Relaxed surfaces of YCuSb (P63/mmc)

Miller indices refer to the conventional cell with roughly a = 4.4 Å, c = 15.8 Å. A slab's termination, or an adsorbate's site, needn't be the most stable one. Unless it was free, the lattice is the bulk crystal's, which may come from another functional.

A (10-14) slab (16 Cu, 16 Sb and 16 Y atoms), relaxed in r2SCAN:
48
Lattice="4.35 0 0 0 22.0577 0 0 0 25.3864" pbc="T T F"
Sb 0 9.089 7.961
Sb 2.175 14.587 8.032
Cu 2.175 4.131 8.394
Y 0 6.038 8.569
Y 2.175 11.33 8.617
Y 2.175 0.39 8.693
Y 0 16.826 8.7
Sb 2.175 19.113 8.774
Cu 0 20.551 8.755
Sb 0 2.723 8.858
Cu 0 13.803 9.114
Cu 2.175 8.702 9.465
Cu 0 0.541 10.456
Sb 2.175 6.423 10.777
Sb 0 12.08 10.985
Y 2.175 3.295 11.223
Y 0 8.831 11.277
Cu 2.175 10.682 11.344
Y 2.175 14.353 11.291
Cu 2.175 18.007 11.268
Y 0 19.85 11.367
Sb 0 16.578 11.703
Sb 2.175 0.228 11.927
Cu 0 6.141 12.215
Cu 2.175 19.96 13.172
Sb 0 3.815 13.459
Sb 2.175 9.523 13.683
Y 2.175 6.25 14.02
Cu 0 15.418 14.042
Cu 0 8.093 14.119
Y 0 11.748 14.095
Y 2.175 17.269 14.109
Y 0 0.748 14.164
Sb 2.175 14.02 14.402
Sb 0 19.678 14.61
Cu 2.175 3.501 14.931
Cu 0 17.399 15.922
Cu 2.175 12.297 16.273
Sb 2.175 1.32 16.529
Cu 2.175 5.55 16.632
Sb 0 6.988 16.613
Y 0 3.653 16.694
Y 2.175 9.275 16.686
Y 0 14.77 16.769
Y 2.175 20.062 16.817
Cu 0 21.969 16.993
Sb 0 11.514 17.355
Sb 2.175 17.011 17.426

A (10-13) slab (32 Cu, 32 Sb and 32 Y atoms), relaxed in r2SCAN:
96
Lattice="8.7 0 0 2.175 19.6774 0 0 0 27.6355" pbc="T T F"
Y 8.695 6.573 8.08
Cu 1.967 9.502 8.185
Cu 6.684 9.638 8.39
Sb 4.349 3.43 8.549
Sb 8.698 3.523 8.483
Y 2.203 1.196 8.567
Y 6.497 1.196 8.568
Cu 2.171 11.814 8.798
Cu 6.523 18.933 8.943
Cu 2.174 18.994 8.921
Sb 4.345 13.153 9.084
Sb 8.699 13.164 9.124
Sb 4.338 17.572 9.127
Sb 8.709 17.575 9.12
Y 6.522 15.293 9.337
Y 2.173 15.277 9.372
Cu 6.517 11.818 9.451
Sb 2.268 7.353 9.678
Sb 6.421 7.371 9.659
Y 4.259 10.009 9.916
Y 8.793 10.07 10.025
Cu 4.349 1.481 10.318
Cu 8.701 1.539 10.264
Y 2.229 4.366 10.622
Y 6.47 4.372 10.621
Cu 8.688 7.414 11.114
Cu 4.355 7.402 11.23
Y 2.176 18.637 11.608
Y 6.524 18.618 11.629
Sb 2.166 1.417 11.769
Sb 6.535 1.422 11.767
Cu 4.342 16.826 11.776
Cu 8.709 16.833 11.769
Sb 2.189 10.945 12.229
Sb 6.517 10.952 12.161
Y 4.356 13.197 12.246
Y 8.695 13.192 12.28
Sb 2.17 15.454 12.395
Sb 6.529 15.46 12.366
Sb 8.699 5.243 12.739
Cu 4.366 9.557 12.734
Sb 4.35 5.235 12.763
Cu 8.686 9.577 12.785
Y 2.155 7.742 12.98
Y 6.543 7.734 12.981
Cu 4.348 19.006 13.388
Cu 8.702 19.013 13.385
Y 4.35 2.247 13.829
Y 8.7 2.285 13.807
Cu 2.177 5.203 14.248
Cu 6.523 5.196 14.251
Y 4.37 16.467 14.655
Y 8.682 16.475 14.655
Cu 6.539 14.632 14.85
Cu 2.159 14.653 14.901
Sb 2.175 18.974 14.873
Sb 6.526 18.966 14.897
Sb 4.355 8.755 15.241
Sb 8.696 8.749 15.27
Y 2.169 11.012 15.39
Y 6.53 11.017 15.356
Sb 4.336 13.265 15.406
Sb 8.708 13.257 15.474
Sb 2.184 3.114 15.866
Sb 6.515 3.109 15.868
Cu 2.183 7.383 15.859
Cu 6.516 7.376 15.867
Y 4.349 5.572 16.028
Y 8.701 5.592 16.006
Cu 2.17 16.807 16.406
Cu 6.537 16.795 16.521
Y 2.121 0.166 17.014
Y 6.58 0.159 17.015
Cu 8.7 3.051 17.318
Cu 4.349 2.993 17.372
Y 6.432 14.139 17.611
Y 2.266 14.2 17.72
Sb 8.804 16.838 17.976
Sb 4.257 16.856 17.957
Cu 8.708 12.391 18.185
Y 4.352 8.932 18.264
Y 8.703 8.916 18.298
Sb 2.187 6.637 18.508
Sb 6.516 6.634 18.516
Sb 6.526 11.045 18.511
Sb 2.18 11.056 18.551
Cu 4.351 5.215 18.714
Cu 8.701 5.276 18.693
Cu 4.354 12.395 18.837
Sb 8.7 1.101 19.087
Y 2.147 3.336 19.068
Y 6.553 3.335 19.068
Sb 4.352 1.009 19.153
Cu 8.541 14.571 19.246
Cu 4.558 14.707 19.45
Y 6.53 17.637 19.555

A (10-12) slab (16 Cu, 16 Sb and 16 Y atoms), relaxed in r2SCAN:
48
Lattice="4.35 0 0 0 17.7832 0 0 0 29.399" pbc="T T F"
Sb 0 4.356 7.636
Y 2.175 2.143 8.016
Cu 0 0.307 8.718
Sb 2.175 16.751 9.15
Y 2.175 5.457 9.559
Cu 0 8.893 9.643
Cu 0 2.712 9.689
Y 0 14.566 9.781
Sb 2.175 12.44 9.871
Cu 0 11.192 10.389
Sb 2.175 2.851 11.16
Y 2.175 9.467 11.269
Y 0 0.411 11.414
Sb 0 6.845 11.363
Cu 2.175 16.462 11.891
Sb 0 15.233 12.743
Cu 2.175 7.077 12.875
Y 0 4.106 12.998
Y 2.175 12.994 12.963
Cu 2.175 1.084 13.095
Sb 0 10.783 13.269
Cu 2.175 9.527 14.065
Sb 0 1.323 14.545
Y 0 7.778 14.595
Y 2.175 16.615 14.804
Sb 2.175 5.288 14.854
Cu 0 14.867 15.334
Sb 2.175 13.61 16.13
Cu 0 5.526 16.304
Y 2.175 2.504 16.401
Y 0 11.4 16.436
Cu 0 17.316 16.524
Sb 2.175 9.16 16.656
Cu 0 7.931 17.508
Y 2.175 6.199 17.985
Sb 2.175 17.548 18.036
Y 0 14.927 18.13
Sb 0 3.76 18.239
Cu 2.175 13.201 19.01
Sb 0 11.953 19.528
Y 2.175 9.828 19.618
Cu 2.175 3.899 19.71
Y 0 1.153 19.84
Cu 2.175 15.5 19.756
Sb 0 7.643 20.249
Cu 2.175 6.304 20.681
Y 0 4.467 21.383
Sb 2.175 2.254 21.763

A (0001) slab (8 Cu, 8 Sb and 8 Y atoms), relaxed in r2SCAN:
24
Lattice="4.35 0 0 0 7.5344 0 0 0 31.4082" pbc="T T F"
Y 0 7.435 8.086
Sb 0 4.947 9.443
Sb 2.175 1.344 9.45
Cu 2.175 6.32 10.262
Cu 0 2.484 10.378
Y 2.175 3.825 11.643
Y 0 7.486 11.695
Cu 0 2.51 12.987
Cu 2.175 6.284 13.042
Sb 2.175 1.263 13.82
Sb 0 5.016 13.842
Y 0 0.014 15.697
Y 2.175 3.753 15.711
Sb 0 2.504 17.588
Sb 2.175 6.286 17.566
Cu 2.175 1.258 18.422
Cu 0 5.018 18.366
Y 2.175 3.815 19.713
Y 0 7.477 19.765
Cu 2.175 1.283 21.03
Cu 0 4.981 21.146
Sb 0 2.424 21.958
Sb 2.175 6.355 21.966
Y 2.175 3.867 23.322
